Relaxed surfaces of SrSn2As2 (R-3m)

Miller indices refer to the conventional cell with roughly a = 4.2 Å, c = 26.7 Å. A slab's termination, or an adsorbate's site, needn't be the most stable one. Unless it was free, the lattice is the bulk crystal's, which may come from another functional.

A (01-12) slab (10 As, 10 Sn and 5 Sr atoms), relaxed in r2SCAN+rVV10:
25
Lattice="4.2249 0 0 0 9.2275 0 0 0 32.4616" pbc="T T F"
Sn 0 2.007 8.06
As 2.112 0.33 8.601
Sr 0 7.342 9.208
As 2.112 5.159 9.815
Sn 0 3.636 10.612
Sn 2.112 0.941 11.278
As 0 8.55 12.09
Sr 2.112 6.319 12.706
As 0 4.068 13.355
Sn 2.112 2.446 14.173
Sn 0 9.2 14.77
As 2.112 7.572 15.605
Sr 0 5.359 16.231
As 2.112 3.145 16.857
Sn 0 1.518 17.691
Sn 2.112 8.272 18.288
As 0 6.649 19.106
Sr 2.112 4.398 19.756
As 0 2.167 20.372
Sn 2.112 0.549 21.183
Sn 0 7.081 21.849
As 2.112 5.559 22.646
Sr 0 3.375 23.254
As 2.112 1.16 23.861
Sn 0 8.71 24.401

A (0001) slab (4 As, 4 Sn and 2 Sr atoms), relaxed in r2SCAN+rVV10:
10
Lattice="4.2249 0 0 -2.1125 3.6589 0 0 0 30.9509" pbc="T T F"
Sn 0 0 7.664
As 2.112 1.22 9.067
Sr 0 2.439 11.032
As 0 0 13.003
Sn 2.112 1.22 14.357
Sn 0 2.439 16.594
As 0 0 17.948
Sr 2.112 1.22 19.919
As 0 2.439 21.884
Sn 0 0 23.287

A (01-15) slab (10 As, 10 Sn and 5 Sr atoms), relaxed in r2SCAN+rVV10:
25
Lattice="4.2249 0 0 2.1125 10.7881 0 0 0 27.7374" pbc="T T F"
As 4.225 0.309 7.748
Sr 2.112 2.504 7.852
Sn 4.225 9.353 7.876
As 4.225 4.811 8.02
Sn 2.112 6.56 8.036
Sn 4.225 4.502 10.744
As 4.225 8.892 10.731
Sr 4.225 0.4 10.814
As 2.112 2.718 11.006
Sn 2.112 7.144 11.004
Sn 2.112 2.51 13.744
As 2.112 6.839 13.735
Sr 4.225 9.167 13.869
As 4.225 0.707 14.003
Sn 4.225 5.036 13.994
Sn 4.225 0.402 16.733
As 4.225 4.827 16.732
Sr 2.112 7.146 16.924
Sn 2.112 3.044 16.993
As 4.225 9.442 17.006
Sn 4.225 0.985 19.701
As 2.112 2.734 19.718
Sr 4.225 5.041 19.886
Sn 4.225 8.98 19.861
As 2.112 7.236 19.99

A (0 1 -1 11) slab (12 As, 12 Sn and 6 Sr atoms), relaxed in r2SCAN+rVV10:
30
Lattice="4.2249 0 0 2.1125 16.0992 0 0 0 28.3591" pbc="T T F"
Sn 4.225 3.1 7.716
As 2.112 4.802 8.245
Sr 4.225 6.774 9.092
Sn 4.225 16.072 9.696
As 2.112 8.891 10.132
As 4.225 1.712 10.227
Sn 4.225 10.505 10.781
Sr 2.112 3.77 11.118
Sn 2.112 13.135 11.63
As 4.225 5.922 12.188
As 4.225 14.859 12.211
Sn 2.112 7.677 12.584
Sr 4.225 0.828 13.184
Sn 4.225 10.079 13.76
As 2.112 11.817 14.101
As 2.112 2.94 14.258
Sn 4.225 4.679 14.599
Sr 4.225 13.929 15.175
Sn 2.112 7.081 15.775
As 2.112 15.997 16.148
As 4.225 8.835 16.171
Sn 2.112 1.623 16.729
Sr 2.112 10.988 17.241
Sn 4.225 4.253 17.578
As 4.225 13.045 18.132
As 2.112 5.867 18.227
Sn 2.112 14.785 18.663
Sr 4.225 7.984 19.267
As 2.112 9.955 20.114
Sn 4.225 11.657 20.643

A (01-18) slab (12 As, 12 Sn and 6 Sr atoms), relaxed in r2SCAN+rVV10:
30
Lattice="4.2249 0 0 0 13.2059 0 0 0 29.3553" pbc="T T F"
Sn 0 3.802 7.7
As 2.112 5.559 7.944
Sr 0 7.659 8.495
As 2.112 9.9 9.21
Sn 0 11.596 9.576
Sn 2.112 1.076 10.112
As 0 2.845 10.419
Sr 2.112 5.019 10.95
As 0 7.246 11.666
Sn 2.112 9.027 11.807
Sn 0 11.554 12.617
As 2.112 0.137 12.759
Sr 0 2.368 13.454
As 2.112 4.609 14.153
Sn 0 6.43 14.286
Sn 2.112 8.858 15.07
As 0 10.679 15.202
Sr 2.112 12.92 15.901
As 0 1.945 16.596
Sn 2.112 3.734 16.739
Sn 0 6.26 17.549
As 2.112 8.042 17.69
Sr 0 10.269 18.405
As 2.112 12.442 18.937
Sn 0 1.006 19.243
Sn 2.112 3.692 19.779
As 0 5.388 20.145
Sr 2.112 7.629 20.86
As 0 9.728 21.411
Sn 2.112 11.485 21.655

A (0 2 -2 13) slab (16 As, 16 Sn and 8 Sr atoms), relaxed in r2SCAN+rVV10:
40
Lattice="4.2249 0 0 2.1125 23.8364 0 0 0 25.7629" pbc="T T F"
Sn 2.112 10.153 7.641
As 4.225 11.924 7.726
Sr 2.112 14.06 8.086
As 4.225 16.357 8.574
Sn 2.112 18.09 8.867
Sn 4.225 20.877 9.019
As 2.112 22.619 9.122
Sr 2.112 0.937 9.522
As 4.225 3.204 10.008
Sn 2.112 4.954 10.1
Sn 4.225 7.635 10.34
As 2.112 9.416 10.425
Sr 4.225 11.635 10.782
Sn 4.225 15.749 11.244
As 2.112 13.951 11.268
As 4.225 20.062 11.763
Sn 2.112 18.314 11.858
Sr 2.112 22.329 12.204
As 2.112 0.777 12.708
Sn 4.225 2.534 12.662
Sn 2.112 5.232 13.101
As 4.225 6.989 13.055
Sr 2.112 9.274 13.559
Sn 2.112 13.288 13.904
As 4.225 11.54 14
Sn 4.225 15.853 14.519
As 2.112 17.651 14.495
Sr 4.225 19.968 14.981
As 2.112 22.187 15.338
Sn 2.112 0.131 15.423
Sn 4.225 2.812 15.663
As 2.112 4.562 15.755
Sr 4.225 6.829 16.241
As 2.112 8.983 16.641
Sn 4.225 10.726 16.744
Sn 2.112 13.513 16.895
As 4.225 15.245 17.189
Sr 2.112 17.542 17.676
As 4.225 19.678 18.037
Sn 2.112 21.449 18.122

A (1 2 -3 14) slab (20 As, 20 Sn and 10 Sr atoms), relaxed in r2SCAN+rVV10:
50
Lattice="11.1781 0 0 0 10.993 0 0 0 26.1471" pbc="T T F"
As 0.069 8.75 7.714
Sn 10.153 1.995 8.031
Sr 9.51 6.261 8.084
As 7.997 3.512 8.373
Sn 9.148 10.035 8.529
As 7.203 8.05 8.861
Sn 6.345 1.389 9.018
Sr 5.594 5.285 9.104
As 3.984 2.704 9.501
Sn 4.905 9.279 9.622
As 3.244 7.177 9.938
Sn 2.452 0.539 10.096
Sr 1.682 4.507 10.325
Sn 0.837 8.583 10.266
As 11.171 1.832 10.604
As 10.421 6.364 11.057
Sr 8.787 3.664 11.355
Sn 9.628 10.706 11.413
Sn 8.01 7.726 11.464
As 7.195 0.98 11.716
As 6.391 5.584 12.14
Sr 4.801 2.846 12.481
Sn 5.569 9.888 12.497
Sn 3.99 6.935 12.609
As 3.165 0.193 12.816
As 2.424 4.743 13.331
Sn 1.599 8.994 13.538
Sr 0.788 2.09 13.666
Sn 0.02 6.042 13.65
As 10.377 10.346 14.007
As 9.572 3.956 14.431
Sn 7.139 5.223 14.734
Sn 8.757 8.204 14.683
Sr 7.98 1.273 14.792
As 6.346 9.565 15.09
As 5.596 3.105 15.543
Sr 3.907 0.429 15.822
Sn 4.752 7.347 15.881
Sn 3.137 4.398 16.052
As 2.345 8.753 16.209
Sn 0.685 6.651 16.525
As 1.605 2.233 16.646
Sr 11.173 10.645 17.043
Sn 10.422 3.548 17.129
As 9.564 7.88 17.286
Sn 7.619 5.895 17.618
As 8.77 1.424 17.774
Sn 6.614 2.941 18.116
Sr 7.257 9.668 18.063
As 5.52 7.18 18.434

A (12-38) slab (18 As, 18 Sn and 9 Sr atoms), relaxed in r2SCAN+rVV10:
45
Lattice="10.1487 0 0 -3.5177 10.6102 0 0 0 26.4637" pbc="T T F"
Sn 4.715 1.95 7.764
As 5.517 4.457 7.791
Sr 6.564 7.286 8.137
As -2.357 10.116 8.457
Sn 3.251 5.376 8.891
Sn 1.836 1.995 9.007
As 3.806 8.053 9.079
Sr 8.438 0.285 9.343
As -0.51 3.147 9.81
Sn 0.135 5.744 10.141
Sn 1.453 8.856 10.16
As 5.489 1.019 10.311
Sr 6.648 3.877 10.587
As 7.844 6.75 10.965
Sn -1.73 9.48 10.985
Sn 3.257 1.913 11.624
As 3.736 4.614 11.617
Sr 4.865 7.503 11.932
As 6.048 10.411 12.269
Sn 0.003 2.509 12.474
Sn 1.46 5.524 12.83
As 1.963 8.237 12.875
Sr 6.631 0.516 13.232
As 7.781 3.405 13.589
Sn -1.865 6.118 13.633
Sn -0.407 9.133 13.989
As 3.697 1.232 14.195
Sr 4.879 4.139 14.531
As 6.008 7.028 14.847
Sn 6.487 9.729 14.839
Sn 1.326 2.162 15.479
As 1.901 4.892 15.498
Sr 3.096 7.766 15.877
As 7.773 0.013 16.152
Sn 8.291 2.787 16.304
Sn -0.539 5.899 16.322
As 0.106 8.496 16.653
Sr 4.824 0.747 17.121
As 5.938 3.589 17.385
Sn -2.24 9.648 17.457
Sn 6.493 6.267 17.572
As 1.953 1.527 18.006
Sr 3.18 4.356 18.326
As 4.228 7.186 18.673
Sn 5.03 9.692 18.699
